Relaxed structures from a DFT study of a C dangling bond (backed by three Si) near the interface of SiO2 on the polar faces of 4H-SiC (model 2)

They can include metastable forms and reference structures, such as a clean host or a free molecule. Learned potentials proposed many of the starting structures, and made any amorphous part.

A periodic cell (C182H15O124Si238, charge -1), relaxed in HSE06:
559
Lattice="10.6704 11.089 0 -11.524 11.089 0 -0.5752 0.4311 25.8088" pbc="T T T"
C -2.28 4.261 0.748
C 2.79 5.807 0.737
C -4.023 10.176 0.678
C 7.071 10.177 0.679
C -6.978 10.984 0.695
C 4.118 10.981 0.698
C -9.936 11.714 0.694
C 1.16 11.712 0.697
C -1.844 12.408 0.674
C 9.252 12.406 0.666
C -7.835 13.964 0.718
C 3.259 13.959 0.72
C -2.709 15.35 0.744
C -5.706 16.164 0.711
C 5.391 16.162 0.712
C 2.363 16.894 0.737
C 0.702 3.564 0.825
C -0.187 6.511 0.793
C -3.141 7.255 0.788
C -6.136 7.998 0.772
C 4.952 7.999 0.806
C 1.961 8.74 0.793
C -0.996 9.476 0.793
C -4.842 13.158 0.785
C 6.255 13.153 0.786
C 0.274 14.654 0.823
C -0.617 17.6 0.788
C -3.572 18.346 0.784
C 1.532 19.83 0.789
C -1.426 20.566 0.791
Si 4.526 6.35 1.325
Si 6.6 8.448 1.339
Si -7.419 9.233 1.325
Si 3.72 9.19 1.295
Si -2.289 10.697 1.309
Si 8.795 10.694 1.308
Si -8.256 12.232 1.348
Si -6.124 14.419 1.336
Si 4.973 14.402 1.333
Si 0.28 1.828 1.354
Si 2.405 4.089 1.392
Si -0.589 4.783 1.416
Si -3.551 5.525 1.356
Si 1.535 7.031 1.395
Si -1.442 7.758 1.39
Si -4.435 8.465 1.379
Si -10.394 9.993 1.352
Si 0.716 9.986 1.355
Si -5.271 11.445 1.359
Si 5.822 11.432 1.363
Si 2.844 12.216 1.353
Si -0.143 12.914 1.357
Si -3.132 13.635 1.356
Si 7.965 13.629 1.355
Si 1.974 15.163 1.393
Si -1.023 15.871 1.413
Si -3.987 16.624 1.353
Si 4.082 17.379 1.358
Si 1.093 18.116 1.394
Si -1.887 18.848 1.387
C 0.27 1.832 3.248
C -7.415 9.25 3.231
C 3.666 9.267 3.237
C -10.4 9.991 3.247
C -2.31 10.708 3.219
C 8.79 10.711 3.219
C -5.278 11.44 3.248
C -8.26 12.203 3.241
C 2.835 12.208 3.245
C -0.157 12.922 3.25
C -3.136 13.655 3.248
C 7.961 13.654 3.248
C -6.127 14.415 3.234
C 4.969 14.419 3.232
C 2.402 4.061 3.273
C -0.588 4.794 3.29
C -3.571 5.526 3.251
C 4.523 6.254 3.252
C 1.546 7.021 3.278
C -1.439 7.755 3.275
C -4.428 8.488 3.265
C 6.686 8.495 3.261
C 0.693 9.992 3.25
C 5.817 11.441 3.252
C 1.977 15.154 3.273
C -1.016 15.883 3.288
C -3.999 16.617 3.251
C 4.1 17.364 3.251
C 1.116 18.11 3.274
C -1.864 18.844 3.272
Si 4.955 8.006 3.815
Si 0.698 3.559 3.888
Si -2.296 4.289 3.882
Si 2.835 5.786 3.885
Si -0.154 6.526 3.893
Si -3.144 7.255 3.878
Si -6.142 8.005 3.864
Si 1.981 8.762 3.867
Si -1.011 9.488 3.862
Si -4.001 10.214 3.87
Si 7.095 10.205 3.866
Si -6.988 10.965 3.867
Si 4.104 10.958 3.869
Si -9.97 11.703 3.875
Si 1.129 11.701 3.877
Si -1.864 12.426 3.865
Si 9.233 12.423 3.865
Si -4.851 13.177 3.86
Si 6.246 13.17 3.86
Si -7.832 13.928 3.876
Si 3.264 13.924 3.877
Si 0.267 14.649 3.889
Si -2.728 15.385 3.881
Si -5.717 16.139 3.867
Si 5.388 16.133 3.87
Si 2.398 16.876 3.888
Si -0.59 17.616 3.892
Si -3.579 18.353 3.872
Si 1.546 19.846 3.867
Si -1.442 20.576 3.859
C -6.144 8 5.749
C 4.953 8 5.732
C -1.436 20.576 5.749
C 0.697 3.563 5.777
C -2.296 4.294 5.766
C 2.823 5.779 5.77
C -0.154 6.522 5.773
C -3.144 7.253 5.76
C 1.97 8.749 5.759
C -1.009 9.487 5.751
C -3.998 10.223 5.752
C 7.099 10.226 5.753
C -6.992 10.966 5.754
C 4.106 10.97 5.759
C -9.972 11.705 5.766
C 1.126 11.704 5.768
C -1.859 12.434 5.753
C 9.238 12.435 5.753
C -4.856 13.182 5.75
C 6.24 13.183 5.75
C -7.838 13.919 5.768
C 3.26 13.92 5.77
C 0.27 14.652 5.777
C -2.722 15.382 5.766
C -5.709 16.127 5.759
C 5.386 16.129 5.757
C 2.399 16.869 5.768
C -0.58 17.611 5.772
C -3.57 18.341 5.76
C 1.545 19.839 5.754
Si 1.98 2.337 6.404
Si -1.01 3.067 6.399
Si 4.109 4.558 6.399
Si 1.125 5.29 6.407
Si -1.855 6.016 6.382
Si -4.858 6.763 6.373
Si 6.234 6.768 6.364
Si 3.246 7.509 6.368
Si 0.269 8.25 6.389
Si -2.713 8.987 6.367
Si 8.38 8.987 6.363
Si -5.713 9.729 6.366
Si 5.383 9.723 6.358
Si -8.696 10.471 6.392
Si 2.404 10.468 6.392
Si -0.583 11.206 6.393
Si 10.512 11.206 6.391
Si -3.57 11.958 6.37
Si 7.526 11.956 6.37
Si -6.557 12.689 6.393
Si 4.54 12.686 6.395
Si 1.554 13.424 6.404
Si -1.438 14.157 6.398
Si -4.431 14.905 6.396
Si 6.667 14.901 6.396
Si 3.681 15.644 6.401
Si 0.695 16.378 6.407
Si -2.286 17.107 6.381
Si 2.813 18.597 6.376
Si -0.162 19.34 6.387
C -2.713 8.987 8.247
C -5.714 9.725 8.249
C 5.383 9.724 8.247
C -3.14 20.076 8.246
C -1.008 3.071 8.298
C -4.004 3.819 8.297
C 1.125 5.288 8.307
C -1.844 6.007 8.263
C -4.857 6.761 8.258
C 3.229 7.501 8.253
C 0.265 8.248 8.287
C -8.698 10.47 8.289
C 2.399 10.47 8.29
C -11.685 11.206 8.29
C -0.587 11.206 8.292
C -3.567 11.973 8.252
C 7.53 11.974 8.253
C -6.556 12.689 8.293
C 4.542 12.69 8.295
C -9.545 13.425 8.302
C 1.552 13.425 8.303
C -1.434 14.16 8.298
C -4.43 14.907 8.297
C -7.418 15.645 8.3
C 3.679 15.646 8.301
C 0.699 16.377 8.306
C -2.27 17.096 8.263
C -5.284 17.85 8.255
C 2.801 18.59 8.255
C -0.161 19.337 8.285
Si -3.123 7.24 8.829
Si -6.166 7.986 8.836
Si 4.931 7.986 8.833
Si -3.994 10.245 8.82
Si 7.102 10.245 8.818
Si -3.552 18.329 8.826
Si -1.44 1.352 8.916
Si 0.697 3.566 8.93
Si -2.291 4.3 8.919
Si -5.287 5.049 8.922
Si 2.827 5.79 8.928
Si -0.153 6.523 8.92
Si -9.126 8.742 8.904
Si 1.973 8.74 8.903
Si -1.016 9.476 8.902
Si -6.983 10.957 8.897
Si 4.115 10.955 8.895
Si -9.981 11.701 8.919
Si 1.118 11.7 8.919
Si -1.866 12.441 8.916
Si -4.847 13.185 8.918
Si 6.25 13.184 8.918
Si -7.837 13.921 8.923
Si 3.26 13.92 8.925
Si 0.27 14.654 8.93
Si -2.718 15.389 8.919
Si -5.714 16.14 8.919
Si 2.399 16.878 8.931
Si -0.581 17.612 8.919
Si -1.444 20.565 8.9
C -3.115 7.231 10.675
C -6.177 7.973 10.687
C 4.92 7.973 10.686
C -3.989 10.252 10.664
C 7.108 10.252 10.663
C -3.542 18.32 10.673
C -1.441 1.348 10.817
C 0.694 3.571 10.826
C -2.297 4.303 10.819
C -5.291 5.046 10.828
C 2.825 5.795 10.839
C -0.152 6.528 10.823
C -9.117 8.746 10.795
C 1.98 8.746 10.795
C -1.016 9.472 10.795
C -6.977 10.953 10.785
C 4.12 10.953 10.785
C -9.985 11.703 10.813
C 1.112 11.703 10.813
C -1.868 12.437 10.817
C -4.842 13.18 10.82
C 6.255 13.18 10.822
C -7.838 13.921 10.816
C 3.26 13.921 10.818
C 0.268 14.66 10.826
C -2.724 15.392 10.818
C -5.718 16.136 10.826
C 2.398 16.884 10.84
C -0.578 17.618 10.822
C -1.443 20.561 10.794
Si -4.429 8.488 11.094
Si 6.668 8.488 11.093
Si -0.593 4.804 11.449
Si -3.578 5.562 11.412
Si -1.462 7.745 11.417
Si -7.392 9.215 11.399
Si 3.705 9.215 11.399
Si -10.4 9.967 11.427
Si 0.698 9.967 11.427
Si -2.314 10.697 11.397
Si 8.782 10.697 11.396
Si -5.255 11.433 11.396
Si 5.842 11.433 11.396
Si -8.265 12.185 11.414
Si 2.833 12.184 11.415
Si -1.02 15.893 11.448
Si -4.005 16.651 11.41
Si -1.889 18.834 11.415
Si 0.258 1.853 11.464
Si -2.709 2.578 11.477
Si 2.403 4.066 11.463
Si -6.564 6.29 11.466
Si 4.534 6.291 11.464
Si 1.554 7.045 11.473
Si -0.169 12.942 11.464
Si -3.136 13.668 11.476
Si -6.129 14.401 11.465
Si 4.969 14.4 11.467
Si 1.976 15.154 11.465
Si 1.126 18.134 11.473
C -4.434 8.477 12.818
C 6.664 8.478 12.817
C -0.607 4.819 13.339
C -3.595 5.597 13.308
C -1.496 7.745 13.349
C -7.344 9.208 13.303
C 3.754 9.208 13.303
C -10.397 9.965 13.322
C 0.7 9.965 13.322
C -2.337 10.662 13.293
C 8.761 10.662 13.293
C -5.226 11.401 13.303
C 5.871 11.401 13.304
C -8.255 12.17 13.295
C 2.842 12.17 13.297
C -1.033 15.908 13.337
C -4.022 16.687 13.306
C -1.923 18.834 13.347
C 0.242 1.864 13.387
C -2.697 2.581 13.417
C 2.407 4.069 13.364
C -6.555 6.302 13.45
C 4.543 6.302 13.448
C 1.551 7.085 13.394
C -0.185 12.952 13.387
C -3.125 13.671 13.416
C -6.122 14.377 13.388
C 4.975 14.377 13.39
C 1.981 15.158 13.366
C 1.123 18.174 13.394
Si -3.325 7.429 13.833
Si -4.055 9.971 13.814
Si 7.042 9.971 13.814
Si -6.935 10.942 13.835
Si 4.163 10.941 13.836
Si -3.751 18.518 13.832
Si -5.895 8.067 13.855
Si 5.202 8.067 13.854
Si -1.027 9.458 13.87
Si -9.981 11.702 13.906
Si 1.116 11.702 13.907
Si -7.854 13.881 13.948
Si -0.611 17.638 13.95
Si -1.454 20.547 13.869
Si 0.677 3.61 13.989
Si -2.324 4.372 13.958
Si -5.261 5.042 13.952
Si 2.797 5.813 14.027
Si -0.183 6.548 13.951
Si -9.048 8.83 14.006
Si 2.05 8.829 14.005
Si -1.879 12.351 13.995
Si 9.22 12.35 13.996
Si -4.824 13.111 13.976
Si 6.274 13.11 13.977
Si 3.244 13.881 13.95
Si 0.249 14.699 13.988
Si -2.751 15.461 13.957
Si -5.688 16.131 13.95
Si 2.369 16.902 14.028
C -4.419 8.503 15.128
C 6.679 8.503 15.127
H -10.008 11.697 15.373
H 1.088 11.699 15.373
O -1.125 9.44 15.502
O -6.835 10.877 15.463
O 4.262 10.876 15.464
O -1.55 20.527 15.502
O 0.683 3.879 15.631
O -2.488 4.533 15.598
O -5.087 5.053 15.586
O -0.056 6.42 15.588
O -8.856 9.215 15.642
O 2.239 9.216 15.641
O -1.808 12.002 15.624
O 9.295 12 15.625
O -4.758 12.97 15.605
O 6.343 12.97 15.606
O -7.936 13.747 15.572
O 3.163 13.748 15.575
O 0.253 14.968 15.63
O -2.913 15.623 15.596
O -5.514 16.136 15.585
O -0.486 17.51 15.586
O 2.497 5.76 15.667
O 2.066 16.849 15.669
H -4.403 8.515 16.212
H 6.696 8.516 16.211
Si 1.006 5.37 16.251
Si 0.574 16.459 16.25
Si -3.784 4.832 16.53
Si -7.907 10.251 16.496
Si 3.188 10.25 16.497
Si -1.506 10.639 16.49
Si 9.593 10.636 16.491
Si -4.21 15.92 16.529
Si -7.951 13.103 17.043
Si 3.149 13.101 17.045
O -8.59 11.593 17.14
O 2.506 11.593 17.14
Si -4.933 13.209 17.191
Si 6.167 13.208 17.192
O -2.77 10.226 17.438
O 8.327 10.226 17.436
O -3.571 6.076 17.514
O -0.256 10.82 17.488
O -4.489 14.709 17.533
O 6.6 14.711 17.535
O -4.001 17.167 17.509
O -0.68 21.899 17.492
O -7.046 9.524 17.642
O 4.044 9.519 17.643
O -6.457 12.981 17.617
O 4.644 12.972 17.615
O 0.837 5.481 17.849
O 0.4 16.569 17.848
O -8.743 14.146 17.992
O 2.362 14.147 17.997
O -4.013 12.325 18.141
O 7.096 12.332 18.139
O -5.29 7.716 18.474
O 5.803 7.717 18.472
Si -3.173 11.116 18.741
Si 7.924 11.114 18.741
Si -6.589 8.58 18.849
O 0.757 1.81 18.891
Si -4.181 6.628 18.898
Si 4.503 8.579 18.853
O 0.327 12.911 18.885
Si -4.613 17.718 18.893
Si -11.358 11.446 18.968
Si -0.263 11.457 18.963
O -7.797 7.558 19.086
O 3.3 7.554 19.093
Si -9.58 13.851 19.344
Si 1.519 13.856 19.345
Si 0.568 5.405 19.448
Si 0.134 16.495 19.447
O -1.8 11.565 19.458
O 9.3 11.553 19.462
O -2.977 7.425 19.588
O -3.408 18.514 19.583
O -4.75 5.489 19.927
O -0.962 5.755 19.869
O -0.496 8.34 19.931
O -4.036 10.411 19.895
O 7.052 10.415 19.889
O -5.177 16.575 19.919
O -1.394 16.842 19.877
O -0.929 19.424 19.941
O 1.118 3.991 19.957
O -10.443 10.624 20.018
O 0.653 10.635 20.009
O 0.694 15.086 19.958
O -6.322 9.357 20.246
O 4.771 9.361 20.245
O 3.798 5.256 20.317
O 1.431 6.435 20.334
Si -1.577 7.196 20.318
O 3.369 16.349 20.312
O 1 17.531 20.325
Si -2.014 18.282 20.323
Si 3.008 6.657 20.389
O -6.203 11.905 20.389
O 4.884 11.911 20.385
O -8.585 13.2 20.425
O 2.506 13.205 20.432
Si 2.576 17.747 20.376
Si -5.389 10.572 20.761
Si 5.701 10.578 20.76
Si 0.194 9.417 20.938
Si -6.286 15.933 20.925
Si 4.806 15.935 20.926
Si -0.248 20.503 20.949
Si -7.164 12.954 21.139
Si 3.927 12.954 21.148
O -6.297 14.326 21.097
O 4.794 14.33 21.107
O -7.612 7.407 21.717
O 3.498 7.402 21.726
O 1.408 8.858 21.81
O 0.955 19.939 21.843
O -1.907 7.421 21.893
O -2.351 18.513 21.895
O -0.963 9.869 21.981
O -1.406 20.961 21.984
O -5.05 10.61 22.347
O 6.045 10.629 22.341
O -5.72 5.436 22.433
O -6.129 16.514 22.43
O -7.531 12.297 22.577
O 3.563 12.305 22.585
Si -8.406 8.421 22.671
Si 2.701 8.427 22.672
Si -1.747 8.743 22.824
Si -2.197 19.837 22.826
O -7.57 9.731 23.096
O 3.534 9.74 23.079
O -3.096 9.373 23.402
O 7.984 9.382 23.405
Si -4.085 10.628 23.647
Si 7.006 10.649 23.644
Si -8.006 11.189 23.644
Si 3.1 11.184 23.653
O 7.756 12.084 23.743
O -3.359 12.068 23.78
O -9.617 11.078 23.882
O 1.484 11.071 23.883
Si -6.009 15.788 23.866
Si 5.074 15.801 23.869
O -4.083 4.205 23.981
O 2.386 7.64 24.031
O -6.946 14.465 24.049
O -4.496 15.264 23.964
O -0.408 1.173 24.101
O 2.709 4.953 24.087
O -0.873 8.29 24.103
O -0.84 12.239 24.107
O 4.15 14.474 24.06
O 2.269 16.028 24.087
O 2.017 18.72 24.052
O -1.317 19.383 24.102
O -1.746 3.378 24.221
O -2.141 6.012 24.236
O -9.616 13.594 24.152
O 1.467 13.59 24.153
O -2.163 14.454 24.224
O -2.559 17.085 24.227
O 0.443 6.005 24.269
O 0.021 17.122 24.255
Si -1.81 1.805 24.607
Si -10.425 12.267 24.647
Si 0.672 12.251 24.649
Si -2.234 12.884 24.617
Si -2.712 4.584 24.717
Si 1.989 6.241 24.717
Si -8.447 14.578 24.682
Si 2.642 14.561 24.685
Si -3.137 15.66 24.712
Si 1.561 17.319 24.712
Si -0.84 6.822 24.776
Si -1.278 17.914 24.772
O -5.877 5.77 25.081
O -4.831 10.374 25.061
O 6.271 10.445 25.057
O -7.375 11.615 25.073
O 3.711 11.648 25.077
O -6.273 16.831 25.079
H 0.123 4.023 25.54
H -3.732 7.709 25.501
H -6.679 8.416 25.487
H 1.353 9.148 25.51
H -1.54 9.856 25.511
H -5.423 13.542 25.502
H 5.672 13.53 25.503
H -0.304 15.106 25.538
H -4.172 18.79 25.497
H 0.924 20.247 25.505
H -1.978 20.95 25.51
